Relaxed surfaces of CoAl2 (Fd-3m)

Miller indices refer to the conventional cell with roughly a = 10.9 Å. A slab's termination, or an adsorbate's site, needn't be the most stable one. Unless it was free, the lattice is the bulk crystal's, which may come from another functional.

A (111) slab (64 Al and 32 Co atoms), relaxed in r2SCAN:
96
Lattice="7.6205 0 0 0 13.1991 0 0 0 26.4642" pbc="T T F"
Al 1.905 1.105 6.927
Al 1.905 3.628 7.571
Al 0.078 6.544 7.592
Al 3.732 6.544 7.592
Al 5.715 9.969 7.605
Al 4.087 13.051 7.594
Al 7.344 13.051 7.594
Co 0.531 1.91 8.707
Co 3.279 1.91 8.707
Co 1.905 12.703 8.699
Co 5.715 6.159 8.82
Co 4.369 8.459 8.817
Co 7.062 8.459 8.817
Al 4.259 4.169 8.936
Al 7.172 4.169 8.936
Co 1.905 5.569 8.882
Al 1.905 8.219 8.92
Al 0.438 10.72 8.94
Al 3.372 10.72 8.94
Al 5.715 1.618 8.957
Co 5.715 12.032 8.951
Al 1.905 3.367 10.123
Al 3.84 13.182 10.128
Al 7.591 13.182 10.128
Al 0.053 6.567 10.176
Al 3.757 6.567 10.176
Al 5.715 9.925 10.177
Co 1.905 1.114 10.994
Co 5.715 7.685 11.045
Al 4.2 2.432 11.169
Al 7.23 2.432 11.169
Al 5.715 5.042 11.183
Al 0.395 9.021 11.179
Al 3.415 9.021 11.179
Al 1.905 11.649 11.164
Co 5.715 0.569 11.48
Co 0.469 4.662 11.516
Co 3.341 4.662 11.516
Co 1.905 7.155 11.52
Co 4.275 11.273 11.484
Co 7.156 11.273 11.484
Al 0.397 0.241 12.741
Al 3.413 0.241 12.741
Al 1.905 2.842 12.755
Al 4.21 6.816 12.778
Al 7.221 6.816 12.778
Al 5.715 9.439 12.764
Al 5.715 12.109 13.212
Al 1.905 5.49 13.253
Al 5.715 1.558 13.709
Al 4.208 4.159 13.723
Al 7.223 4.159 13.723
Al 1.905 8.16 13.7
Al 0.4 10.783 13.686
Al 3.411 10.783 13.686
Co 5.715 10.444 14.944
Co 4.279 12.937 14.948
Co 7.151 12.937 14.948
Co 1.905 3.831 14.985
Co 0.465 6.326 14.981
Co 3.346 6.326 14.981
Al 0.39 1.968 15.295
Al 3.42 1.968 15.295
Al 5.715 5.949 15.3
Al 4.205 8.578 15.285
Al 7.226 8.578 15.285
Al 1.905 12.557 15.282
Co 1.905 9.914 15.419
Co 5.715 3.286 15.47
Al 5.715 1.033 16.341
Al 0.03 4.417 16.337
Al 3.781 4.417 16.337
Al 1.905 7.674 16.287
Al 3.863 11.031 16.288
Al 7.568 11.031 16.288
Al 0.449 0.23 17.528
Al 3.362 0.23 17.528
Al 1.905 2.782 17.507
Co 1.905 5.567 17.513
Al 4.248 6.878 17.525
Al 7.182 6.878 17.525
Al 5.715 9.379 17.545
Co 0.559 9.14 17.647
Co 3.252 9.14 17.647
Co 1.905 11.44 17.644
Co 5.715 12.03 17.582
Co 4.341 2.489 17.757
Co 7.09 2.489 17.757
Co 5.715 4.896 17.765
Al 5.715 0.772 18.893
Al 0.276 4.548 18.87
Al 3.534 4.548 18.87
Al 1.905 7.63 18.859
Al 3.888 11.055 18.872
Al 7.543 11.055 18.872
Al 5.715 3.294 19.537

A (111) slab (32 Al and 16 Co atoms), relaxed in r2SCAN with the first 21 atoms held:
48
Lattice="7.6205 0 0 -3.8102 6.5995 0 0 0 26.0016" pbc="T T F"
Co 5.715 1.1 11.088
Al 0.386 2.423 11.214
Al 3.424 2.423 11.214
Al 1.905 5.054 11.214
Co 1.905 0.545 11.48
Co -0.481 4.677 11.48
Co 4.291 4.677 11.48
Al 4.196 0.223 12.77
Al 7.234 0.223 12.77
Al 5.715 2.854 12.77
Al -1.905 5.5 13.232
Al 1.905 1.546 13.695
Al 0.386 4.177 13.695
Al 3.424 4.177 13.695
Co -1.905 3.855 14.984
Co -3.33 6.322 14.984
Co -0.481 6.322 14.984
Al -0.386 1.977 15.25
Al 4.196 1.977 15.25
Al 1.905 5.945 15.25
Co 1.905 3.3 15.376
Al 5.715 1.1 6.945
Al -1.905 3.614 7.627
Al -3.538 6.443 7.627
Al -0.272 6.443 7.627
Co -0.528 1.895 8.728
Co 4.338 1.895 8.728
Co 1.905 6.11 8.728
Al 1.905 1.618 8.992
Al 0.448 4.141 8.992
Al 3.362 4.141 8.992
Co -1.905 5.5 9.056
Al -1.905 3.306 10.158
Al -3.805 6.596 10.158
Al -0.005 6.596 10.158
Al 1.905 1.055 16.306
Al -0.039 4.422 16.306
Al 3.849 4.422 16.306
Al 4.254 0.256 17.532
Al 7.177 0.256 17.532
Al 5.715 2.787 17.532
Co -1.905 5.5 17.58
Co 0.565 2.526 17.655
Co 3.245 2.526 17.655
Co 1.905 4.847 17.655
Al 1.905 0.983 18.871
Al -0.102 4.458 18.871
Al 3.912 4.458 18.871

A (100) slab (32 Al and 16 Co atoms), relaxed in r2SCAN with the first 19 atoms held:
48
Lattice="7.6205 0 0 0 7.6205 0 0 0 24.251" pbc="T T F"
Co 1.905 2.386 10.166
Co 1.905 5.235 10.166
Al 0 3.81 10.505
Al 3.81 3.81 10.505
Co 5.715 2.386 10.845
Co 5.715 5.235 10.845
Al 5.715 0 11.307
Al 0.386 1.519 11.853
Al 3.424 1.519 11.853
Al 0.386 6.101 11.853
Al 3.424 6.101 11.853
Al 1.905 3.81 12.398
Co 4.291 3.81 12.86
Co 7.14 3.81 12.86
Al 5.715 1.905 13.2
Al 5.715 5.715 13.2
Co 4.291 0 13.539
Co 7.14 0 13.539
Al 1.905 0 14.001
Al 5.715 0 7.373
Al 1.905 1.946 7.541
Al 1.905 5.675 7.541
Co 0.484 0 7.642
Co 3.326 0 7.642
Co 0.599 3.81 8.311
Co 3.212 3.81 8.311
Al 5.715 3.81 8.526
Al 4.15 1.623 9.092
Al 7.28 1.623 9.092
Al 4.15 5.998 9.092
Al 7.28 5.998 9.092
Al 1.905 0 9.654
Al 0.378 2.261 14.511
Al 3.432 2.261 14.511
Al 0.378 5.359 14.511
Al 3.432 5.359 14.511
Al 5.715 3.81 15.061
Co 5.715 1.307 15.524
Co 5.715 6.314 15.524
Al 0.036 0 16.113
Al 3.774 0 16.113
Co 1.905 1.52 16.201
Co 1.905 6.101 16.201
Al 1.905 3.81 16.632
Al 4.225 2.46 17.062
Al 7.206 2.46 17.062
Al 4.225 5.16 17.062
Al 7.206 5.16 17.062

A (110) slab (48 Al and 24 Co atoms), relaxed in r2SCAN with the first 24 atoms held:
72
Lattice="7.6205 0 0 0 10.777 0 0 0 24.0262" pbc="T T F"
Co 1.905 5.049 10.82
Co 5.715 5.728 10.82
Al 4.196 1.347 10.915
Al 7.234 1.347 10.915
Al 0.386 9.43 10.915
Al 3.424 9.43 10.915
Al 1.905 2.694 11.301
Al 5.715 8.083 11.301
Al 4.196 4.041 11.687
Al 7.234 4.041 11.687
Al 0.386 6.736 11.687
Al 3.424 6.736 11.687
Co 1.905 0.34 11.782
Co 5.715 10.437 11.782
Al 0 0 13.206
Al 3.81 0 13.206
Al 5.715 1.893 13.206
Co 0.481 2.354 13.206
Co 3.33 2.354 13.206
Al 1.905 4.587 13.206
Al 5.715 6.19 13.206
Co 4.291 8.423 13.206
Co 7.14 8.423 13.206
Al 1.905 8.884 13.206
Co 1.905 0.328 7.172
Al 1.905 2.676 7.231
Al 5.715 8.101 7.231
Co 5.715 10.449 7.172
Al 4.223 4.105 7.255
Al 7.208 4.105 7.255
Al 0.413 6.672 7.255
Al 3.397 6.672 7.255
Al 4.183 1.328 7.772
Al 7.248 1.328 7.772
Al 0.372 9.449 7.772
Al 3.438 9.449 7.772
Co 1.905 4.917 8.003
Co 5.715 5.86 8.003
Co 0.508 3.01 9.331
Co 3.303 3.01 9.331
Co 4.318 7.767 9.331
Co 7.113 7.767 9.331
Al 1.905 0.835 9.387
Al 5.715 9.942 9.387
Al 5.715 3.468 9.456
Al 0 5.388 9.458
Al 3.81 5.388 9.458
Al 1.905 7.309 9.456
Co 1.905 0.375 14.647
Co 5.715 10.402 14.647
Al 4.198 4.05 14.75
Al 7.233 4.05 14.75
Al 0.388 6.727 14.75
Al 3.422 6.727 14.75
Al 1.905 2.725 15.029
Al 5.715 8.052 15.029
Al 4.222 1.334 15.556
Al 7.208 1.334 15.556
Co 1.905 5.037 15.619
Co 5.715 5.74 15.619
Al 0.412 9.443 15.556
Al 3.398 9.443 15.556
Co 0.52 3.121 16.868
Co 3.291 3.121 16.868
Co 4.33 7.656 16.868
Co 7.101 7.656 16.868
Al 1.905 1.121 17.038
Al 5.715 3.327 17.016
Al 1.905 7.45 17.016
Al 5.715 9.656 17.038
Al 0 5.388 17.157
Al 3.81 5.388 17.157

A (331) slab (80 Al and 40 Co atoms), relaxed in r2SCAN with the first 41 atoms held:
120
Lattice="7.6205 0 0 3.8102 16.6084 0 0 0 26.3097" pbc="T T F"
Al 5.715 16.514 11.153
Al 4.196 6.03 11.27
Al 7.234 6.03 11.27
Co 8.101 16.065 11.259
Co 10.95 16.065 11.259
Co 5.715 7.871 11.727
Al 9.526 13.892 11.771
Co 1.905 7.21 11.883
Co 1.905 2.406 12.027
Al 1.905 4.808 11.955
Al 5.715 12.332 12.139
Co 5.715 1.744 12.183
Al 4.196 3.585 12.64
Al 7.234 3.585 12.64
Co 4.291 10.159 12.651
Co 7.14 10.159 12.651
Al 9.526 9.71 12.757
Al 4.196 14.772 13.124
Al 7.234 14.772 13.124
Al 3.81 7.867 13.191
Al 7.62 7.867 13.191
Al 9.526 16.171 13.191
Al 0.386 0.963 13.258
Al 3.424 0.963 13.258
Al 5.715 6.025 13.625
Co 3.33 5.576 13.731
Co 8.101 5.576 13.731
Al 3.424 12.149 13.742
Al 8.007 12.149 13.742
Al 1.905 3.402 14.243
Co 9.526 13.99 14.199
Al 5.715 10.927 14.427
Co 5.715 13.328 14.355
Co 5.715 8.525 14.5
Al 5.715 1.843 14.611
Co 1.905 7.863 14.655
Al 3.424 9.704 15.112
Al 8.007 9.704 15.112
Co 8.101 16.278 15.123
Co 10.95 16.278 15.123
Al 5.715 15.829 15.229
Al 5.715 9.361 7.081
Al 9.526 16.323 7.232
Co 5.715 6.972 7.25
Co 1.905 6.272 7.406
Al 3.419 8.042 7.645
Al 8.012 8.042 7.645
Al 5.715 14.288 7.758
Co 8.124 14.479 7.885
Co 10.927 14.479 7.885
Al 1.905 3.964 7.967
Al 3.868 12.198 8.074
Al 7.563 12.198 8.074
Al 4.178 5.417 8.175
Al 7.252 5.417 8.175
Al 4.158 2.554 8.292
Al 7.273 2.554 8.292
Al 9.526 10.338 8.66
Al 4.26 16.55 8.716
Al 7.171 16.55 8.716
Co 4.246 10.003 8.8
Co 7.185 10.003 8.8
Co 1.905 1.911 9.218
Al 5.715 7.824 9.34
Co 5.715 1.068 9.362
Co 9.526 12.869 9.48
Al 9.526 15.282 9.571
Al 1.905 6.196 9.676
Co 5.715 12.23 9.732
Co 3.304 4.064 10.101
Co 8.127 4.064 10.101
Al 4.199 14.07 10.143
Al 7.231 14.07 10.143
Al 5.715 3.628 10.294
Al 3.805 1.743 10.724
Al 7.626 1.743 10.724
Al 3.42 8.67 10.667
Al 8.011 8.67 10.667
Al 5.715 10.059 10.708
Al 3.433 11.47 10.756
Al 7.997 11.47 10.756
Al 4.193 4.293 15.652
Al 7.238 4.293 15.652
Al 1.905 5.664 15.654
Al 4.209 7.065 15.714
Al 7.222 7.065 15.714
Al 3.818 13.987 15.658
Al 7.613 13.987 15.658
Al 9.526 12.103 16.09
Al 0.387 1.671 16.238
Al 3.423 1.671 16.238
Co 4.318 11.66 16.3
Co 7.113 11.66 16.3
Co 1.905 3.513 16.663
Al 5.715 9.532 16.7
Al 5.715 0.441 16.809
Co 5.715 2.853 16.892
Co 9.526 14.661 17.006
Al 1.905 7.833 17.055
Co 5.715 13.828 17.161
Co 3.349 5.784 17.566
Co 8.082 5.784 17.566
Al 4.258 15.799 17.661
Al 7.172 15.799 17.661
Al 5.715 5.407 17.754
Al 3.467 13.191 18.091
Al 7.963 13.191 18.091
Al 3.426 10.313 18.222
Al 8.005 10.313 18.222
Al 3.755 3.555 18.283
Al 7.676 3.555 18.283
Al 5.715 11.775 18.437
Co 4.324 1.266 18.493
Co 7.107 1.266 18.493
Al 1.905 1.463 18.612
Al 4.201 7.686 18.681
Al 7.229 7.686 18.681
Co 5.715 9.459 18.958
Co 9.526 8.738 19.061
Al 9.526 16.015 19.146

A (311) slab (64 Al and 32 Co atoms), relaxed in r2SCAN with the first 33 atoms held:
96
Lattice="7.6205 0 0 -3.8102 12.6371 0 0 0 26.9298" pbc="T T F"
Co 1.905 5.46 11.584
Al 0.386 9.54 11.643
Al 3.424 9.54 11.643
Al 1.905 0.574 11.884
Al 0 6.893 11.884
Al 3.81 6.893 11.884
Al -0.386 4.246 12.126
Al 4.196 4.246 12.126
Co -1.905 8.326 12.184
Co 1.905 8.037 12.799
Al -1.905 10.681 12.784
Al 0.386 12.288 12.938
Al 3.424 12.288 12.938
Co 0.481 2.153 13.004
Co 3.33 2.153 13.004
Al 5.715 1.956 13.421
Al 1.905 4.021 13.509
Al 5.715 6.086 13.596
Co 0.481 5.889 14.014
Co 3.33 5.889 14.014
Al -0.386 8.391 14.08
Al 4.196 8.391 14.08
Co 1.905 0.005 14.219
Al 1.905 9.998 14.233
Co 1.905 12.353 14.833
Al -0.386 3.796 14.892
Al 4.196 3.796 14.892
Al 0 1.149 15.133
Al 3.81 1.149 15.133
Al 1.905 7.467 15.133
Co 1.905 2.582 15.433
Al -0.386 11.139 15.375
Al 4.196 11.139 15.375
Al 5.715 2.897 7.034
Al 1.905 4.738 7.202
Co -0.405 4.676 7.611
Co 4.216 4.676 7.611
Al 0.537 7.068 7.668
Al 3.274 7.068 7.668
Al -1.905 8.902 7.854
Co 1.905 11.551 7.954
Al 0.433 2.648 8.402
Al 3.377 2.648 8.402
Al 0.065 0.015 8.453
Al 3.745 0.015 8.453
Al 5.715 6.284 8.455
Co -1.905 11.177 8.528
Al 0.377 9.975 8.804
Al 3.433 9.975 8.804
Co 5.715 1.408 8.926
Co 1.905 1.102 9.491
Al 5.715 3.77 9.548
Al 0.373 5.361 9.738
Al 3.437 5.361 9.738
Co -0.538 7.852 9.745
Co 4.349 7.852 9.745
Al 1.905 7.671 10.13
Al -1.905 9.76 10.31
Al 1.905 11.825 10.298
Co -3.335 11.654 10.741
Co -0.475 11.654 10.741
Al -0.368 1.473 10.811
Al 4.179 1.473 10.811
Co 5.715 5.751 10.915
Al 1.905 3.085 10.996
Al 1.905 4.96 16.018
Co 5.715 2.291 16.124
Al -0.378 6.571 16.209
Al 4.188 6.571 16.209
Co 0.473 9.019 16.28
Co 3.337 9.019 16.28
Al 1.905 10.925 16.709
Al -1.905 8.814 16.766
Al 1.905 0.367 16.885
Co 4.34 0.192 17.271
Co 7.09 0.192 17.271
Al 0.362 2.663 17.267
Al 3.448 2.663 17.267
Co 1.905 6.96 17.509
Al 5.715 4.259 17.582
Co -1.905 6.558 18.073
Al -0.374 10.702 18.212
Al 4.184 10.702 18.212
Co 1.905 9.483 18.47
Al 5.715 1.719 18.579
Al 0.402 5.416 18.602
Al 3.408 5.416 18.602
Al 0.036 8.022 18.581
Al 3.774 8.022 18.581
Co -1.905 9.169 19.092
Al 1.905 11.759 19.184
Co -0.385 3.353 19.348
Co 4.195 3.353 19.348
Al 0.536 0.968 19.361
Al 3.274 0.968 19.361
Al 1.905 3.314 19.732

A (211) slab (80 Al and 40 Co atoms), relaxed in r2SCAN with the first 46 atoms held:
120
Lattice="7.6205 0 0 0 18.6663 0 0 0 25.9108" pbc="T T F"
Al 0.386 2.649 10.978
Al 3.424 2.649 10.978
Al 0.386 7.315 10.978
Al 3.424 7.315 10.978
Co 0.481 13.803 11.033
Co 3.33 13.803 11.033
Co 5.715 1.359 11.3
Al 5.715 8.871 11.41
Al 5.715 13.537 11.41
Co 1.905 0.967 11.855
Al 5.715 6.222 11.855
Co 1.905 11.477 11.855
Al 1.905 15.555 11.855
Al 5.715 3.574 12.301
Al 5.715 17.573 12.301
Co 5.715 11.085 12.41
Al 0.386 5.129 12.733
Al 3.424 5.129 12.733
Al 0.386 9.796 12.733
Al 3.424 9.796 12.733
Co 0.481 17.307 12.678
Co 3.33 17.307 12.678
Al 0 12.444 12.955
Al 3.81 12.444 12.955
Al 4.196 1.093 13.178
Al 7.234 1.093 13.178
Co 4.291 7.581 13.233
Co 7.14 7.581 13.233
Al 4.196 15.093 13.178
Al 7.234 15.093 13.178
Co 1.905 13.803 13.5
Al 1.905 2.649 13.61
Al 1.905 7.315 13.61
Al 1.905 0 14.055
Co 5.715 5.255 14.055
Al 5.715 9.333 14.055
Co 5.715 13.411 14.055
Al 1.905 11.351 14.501
Al 1.905 16.018 14.501
Co 1.905 4.863 14.61
Al 4.196 3.574 14.932
Al 7.234 3.574 14.932
Co 4.291 11.085 14.878
Co 7.14 11.085 14.878
Al 4.196 17.573 14.932
Al 7.234 17.573 14.932
Al 5.715 2.619 7.213
Al 5.715 18.625 7.426
Al 1.905 9.367 7.501
Co 1.905 5.296 7.714
Al 5.715 11.172 7.996
Co 5.715 4.784 8.215
Al 0.393 3.545 8.27
Al 3.417 3.545 8.27
Al 3.886 6.263 8.394
Al 7.545 6.263 8.394
Co 0.413 11.017 8.383
Co 3.398 11.017 8.383
Al 0.295 17.613 8.467
Al 3.516 17.613 8.467
Co 4.335 1.287 8.829
Co 7.096 1.287 8.829
Al 4.244 8.88 8.797
Al 7.186 8.88 8.797
Al 4.32 13.407 8.8
Al 7.11 13.407 8.8
Al 1.905 1.125 9.13
Co 1.905 7.563 9.101
Al 1.905 15.123 9.244
Al 1.905 12.463 9.519
Co 5.715 7.173 9.608
Co 5.715 17.734 9.631
Al 5.715 3.083 9.723
Al 1.905 5.129 10.063
Al 1.905 9.794 10.121
Co 1.905 17.331 10.249
Co 4.289 4.885 10.466
Co 7.141 4.885 10.466
Al 4.248 15.996 10.528
Al 7.183 15.996 10.528
Al 4.188 11.344 10.576
Al 7.243 11.344 10.576
Al 3.812 0.014 10.792
Al 7.619 0.014 10.792
Al 3.835 6.222 15.092
Al 7.596 6.222 15.092
Al 0.367 13.556 15.317
Al 3.443 13.556 15.317
Co 0.469 1.33 15.449
Co 3.341 1.33 15.449
Al 0.447 8.878 15.411
Al 3.363 8.878 15.411
Al 5.715 1.037 15.871
Co 5.715 7.585 15.851
Al 5.715 15.088 15.884
Al 1.905 3.107 16.156
Co 1.905 7.071 16.258
Co 1.905 17.751 16.298
Al 5.715 12.432 16.366
Al 5.715 9.819 16.622
Al 5.715 5.105 16.824
Co 5.715 17.267 16.777
Co 0.575 4.923 16.987
Co 3.236 4.923 16.987
Al 0.522 11.542 17.105
Al 3.289 11.542 17.105
Al 0.393 16.054 17.113
Al 3.417 16.054 17.113
Al 3.933 7.151 17.49
Al 7.498 7.151 17.49
Co 4.214 13.891 17.478
Co 7.216 13.891 17.478
Al 0.049 18.639 17.534
Al 3.761 18.639 17.534
Co 1.905 1.467 17.706
Al 4.206 2.725 17.666
Al 7.225 2.725 17.666
Al 1.905 13.788 17.846
Co 5.715 1.006 18.199
Al 1.905 3.767 18.626

A (100) slab (64 Al and 32 Co atoms), relaxed in r2SCAN:
96
Lattice="10.777 0 0 0 10.777 0 0 0 24.797" pbc="T T F"
Al 9.51 4.72 7.212
Al 0.669 6.655 7.212
Al 7.414 6.816 7.212
Al 9.35 8.751 7.212
Al 1.302 4.087 7.768
Al 6.781 9.384 7.768
Al 0.088 0.06 8.072
Co 8.493 0.231 8.121
Co 10.366 2.463 8.121
Al 7.995 2.635 8.072
Al 5.329 5.301 8.072
Co 2.925 5.799 8.121
Co 5.158 7.672 8.121
Al 2.754 8.171 8.072
Co 7.644 4.95 8.729
Co 0.438 8.521 8.729
Co 5.802 3.108 8.883
Co 2.28 10.363 8.883
Al 4.041 1.347 9.009
Al 9.43 6.736 9.236
Al 6.691 0.838 9.576
Al 1.392 1.856 9.576
Al 3.533 3.996 9.576
Al 4.55 9.475 9.576
Al 9.912 4.04 9.791
Al 1.348 6.253 9.791
Al 6.734 7.218 9.791
Al 8.948 9.431 9.791
Al 9.43 1.347 10.166
Al 4.041 6.736 10.166
Co 7.741 3.01 10.659
Co 5.704 5.047 10.659
Co 2.378 8.424 10.659
Co 0.342 10.461 10.659
Al 2.741 0.047 11.048
Al 5.341 2.647 11.048
Al 8.055 5.36 11.066
Al 0.028 8.111 11.066
Co 5.105 0.283 11.391
Co 2.978 2.411 11.391
Co 10.4 5.766 11.457
Co 8.46 7.706 11.457
Al 1.309 4.08 11.87
Al 6.774 9.392 11.87
Al 7.294 1.3 12.342
Al 0.789 1.394 12.342
Al 3.995 4.6 12.342
Al 4.088 8.872 12.342
Al 9.383 3.483 12.455
Al 6.177 6.689 12.455
Al 1.905 6.782 12.455
Al 9.477 9.988 12.455
Al 6.697 4.003 12.927
Al 1.385 9.468 12.927
Co 3.071 0.377 13.34
Co 5.011 2.317 13.34
Co 8.366 5.672 13.406
Co 10.494 7.799 13.406
Al 2.666 2.722 13.73
Al 10.73 5.436 13.749
Al 8.13 8.036 13.749
Al 5.417 10.749 13.73
Co 0.316 3.036 14.138
Co 2.353 5.073 14.138
Co 5.73 8.399 14.138
Co 7.767 10.435 14.138
Al 9.43 1.347 14.631
Al 4.041 6.736 14.631
Al 1.346 0.865 15.006
Al 6.737 1.829 15.006
Al 4.524 4.043 15.006
Al 3.559 9.429 15.006
Al 8.921 4.086 15.221
Al 6.781 6.227 15.221
Al 1.302 7.244 15.221
Al 9.939 9.385 15.221
Al 4.041 1.347 15.561
Al 9.43 6.736 15.787
Co 0.414 4.975 15.914
Co 7.669 8.497 15.914
Co 2.256 3.133 16.068
Co 5.827 10.339 16.068
Co 10.546 0.411 16.676
Co 8.314 2.284 16.676
Al 10.717 2.782 16.725
Al 2.606 5.448 16.725
Co 4.978 5.619 16.676
Co 3.105 7.852 16.676
Al 5.476 8.023 16.725
Al 8.142 10.689 16.725
Al 6.69 3.996 17.029
Al 1.393 9.475 17.029
Al 2.026 1.267 17.585
Al 6.057 1.427 17.585
Al 4.122 3.363 17.585
Al 3.961 10.108 17.585

A (311) slab (128 Al and 64 Co atoms), relaxed in r2SCAN:
192
Lattice="13.1991 0 0 4.3997 14.5921 0 0 0 27.0175" pbc="T T F"
Al 5.531 8.28 7.041
Al 6.199 4.12 7.257
Al 8.382 11.381 7.255
Co 6.798 6.342 7.637
Co 7.657 9.197 7.638
Co 5.499 1.935 7.676
Al 8.031 2.128 7.673
Al 8.826 4.744 7.686
Al 10.225 9.41 7.683
Al 11.008 12.028 7.669
Co 9.01 13.589 7.675
Al 13.485 13.843 7.837
Co 12.672 2.147 7.92
Al 11.274 6.548 7.857
Co 14.907 9.435 7.94
Al 3.743 3.273 8.402
Al 1.135 3.675 8.416
Al 4.609 6.113 8.412
Al 2.196 7.228 8.447
Al 5.959 10.597 8.413
Al 6.808 13.443 8.403
Al 4.413 14.548 8.42
Al 11.004 14.59 8.44
Co 13.456 5.881 8.532
Al 8.772 7.304 8.475
Al 3.333 11.003 8.45
Co 15.662 13.197 8.54
Al 10.758 1.127 8.798
Al 11.64 4.056 8.793
Al 12.961 8.42 8.792
Al 13.848 11.356 8.797
Co 1.972 1.394 8.931
Co 4.102 8.713 8.926
Al 4.175 0.731 9.424
Co 2.696 5.146 9.49
Co 4.901 12.461 9.493
Al 6.361 8.03 9.56
Co 12.064 12.828 9.746
Co 8.46 0.878 9.752
Al 6.357 2.455 9.768
Al 7.231 5.387 9.766
Co 9.878 5.543 9.765
Co 10.668 8.162 9.758
Al 8.546 9.755 9.765
Al 9.438 12.679 9.767
Al 8.993 3.261 10.147
Al 11.191 10.551 10.141
Al 13.016 2.044 10.237
Al 12.095 6.304 10.316
Al 15.168 9.356 10.284
Al 14.28 13.601 10.312
Co 13.505 4.381 10.714
Co 14.32 7.125 10.735
Co 15.69 11.686 10.739
Co 16.526 14.419 10.719
Al 2.407 2.86 10.793
Al 3.713 7.224 10.806
Al 4.6 10.168 10.807
Al 5.923 14.526 10.794
Co 6.056 0.164 10.891
Co 8.259 7.458 10.926
Al 4.613 4.581 11.003
Al 6.811 11.873 11.004
Al 10.348 1.264 11.618
Al 11.228 4.168 11.621
Al 12.549 8.572 11.617
Al 13.416 11.457 11.614
Co 6.892 3.887 11.652
Co 9.095 11.191 11.653
Al 7.702 1.645 11.897
Al 2.201 5.301 11.862
Al 8.808 5.309 11.897
Al 9.905 8.946 11.893
Al 4.403 12.607 11.866
Al 11.008 12.613 11.894
Al 5.048 2.028 12.139
Al 6.379 6.451 12.142
Al 7.25 9.338 12.143
Al 8.585 13.761 12.139
Co 10.734 6.713 12.217
Co 12.931 14.01 12.223
Co 9.358 3.145 12.798
Al 12.982 6.039 12.793
Co 11.549 10.449 12.806
Al 15.176 13.328 12.794
Al 12.969 0.468 12.914
Al 13.849 3.386 12.914
Al 15.171 7.76 12.924
Al 16.051 10.683 12.924
Co 3.293 3.479 12.992
Co 4.116 6.216 12.996
Co 5.494 10.784 12.996
Co 6.322 13.521 12.992
Al 2.424 1.259 13.408
Al 4.622 8.555 13.412
Al 5.497 4.303 13.509
Al 7.702 11.615 13.509
Al 6.375 0.067 13.609
Al 8.577 7.363 13.606
Co 6.878 2.398 14.026
Co 7.705 5.134 14.021
Co 9.083 9.703 14.021
Co 9.906 12.439 14.025
Al 9.029 0.858 14.103
Al 10.347 5.236 14.093
Al 11.228 8.159 14.093
Al 12.549 12.533 14.103
Al 11.222 2.591 14.224
Co 1.65 5.469 14.211
Al 13.416 9.879 14.225
Co 17.04 12.774 14.219
Co 13.467 1.909 14.795
Co 15.665 9.205 14.801
Al 4.614 2.158 14.879
Al 5.949 6.581 14.875
Al 6.82 9.468 14.875
Al 8.151 13.891 14.878
Al 2.191 3.306 15.123
Al 3.294 6.972 15.124
Al 4.391 10.61 15.121
Al 5.497 14.274 15.12
Al 8.796 3.312 15.152
Al 10.998 10.618 15.156
Al 11.65 0.063 15.399
Al 12.983 4.461 15.403
Co 4.104 4.728 15.365
Al 13.849 7.347 15.401
Al 15.171 11.75 15.397
Co 6.307 12.032 15.366
Al 6.388 4.045 16.013
Al 8.586 11.338 16.014
Co 2.743 1.162 16.127
Co 4.94 8.46 16.092
Al 7.276 1.393 16.224
Al 8.599 5.751 16.211
Al 9.486 8.694 16.212
Al 10.792 13.059 16.225
Co 9.872 1.5 16.298
Co 10.708 4.232 16.278
Co 12.078 8.794 16.282
Co 12.893 11.537 16.303
Al 12.118 2.318 16.705
Al 11.23 6.563 16.734
Al 14.303 9.615 16.702
Al 13.382 13.875 16.78
Al 2.008 5.367 16.876
Al 4.206 12.658 16.87
Al 6.842 13.463 17.25
Co 0.339 0.448 17.266
Co 1.135 3.09 17.272
Al 3.761 3.239 17.25
Al 4.653 6.164 17.252
Co 2.531 7.756 17.26
Co 3.321 10.376 17.253
Al 5.968 10.532 17.252
Co 8.298 3.458 17.524
Al 6.838 7.888 17.458
Co 10.503 10.773 17.527
Al 4.624 0.596 17.594
Co 9.097 7.206 18.091
Co 11.227 14.525 18.087
Al 11.24 0.2 18.219
Al 12.55 4.563 18.221
Al 13.437 7.499 18.226
Al 14.758 11.862 18.224
Co 10.736 2.722 18.477
Al 4.427 8.615 18.542
Co 12.943 10.038 18.486
Al 2.195 1.328 18.577
Al 8.786 1.371 18.598
Al 6.391 2.476 18.614
Al 9.866 4.916 18.567
Al 7.24 5.322 18.604
Al 11.003 8.69 18.571
Al 8.59 9.805 18.606
Al 12.064 12.243 18.602
Al 9.456 12.646 18.616
Co 11.491 6.484 19.077
Co 13.726 13.772 19.098
Al 12.913 2.076 19.18
Al 15.124 9.371 19.161
Co 4.189 2.33 19.342
Al 2.191 3.89 19.348
Al 2.974 6.508 19.335
Al 4.373 11.174 19.332
Al 5.168 13.791 19.345
Co 7.7 13.984 19.342
Co 5.542 6.721 19.38
Co 6.401 9.577 19.381
Al 4.817 4.538 19.762
Al 7 11.799 19.76
Al 7.668 7.638 19.977
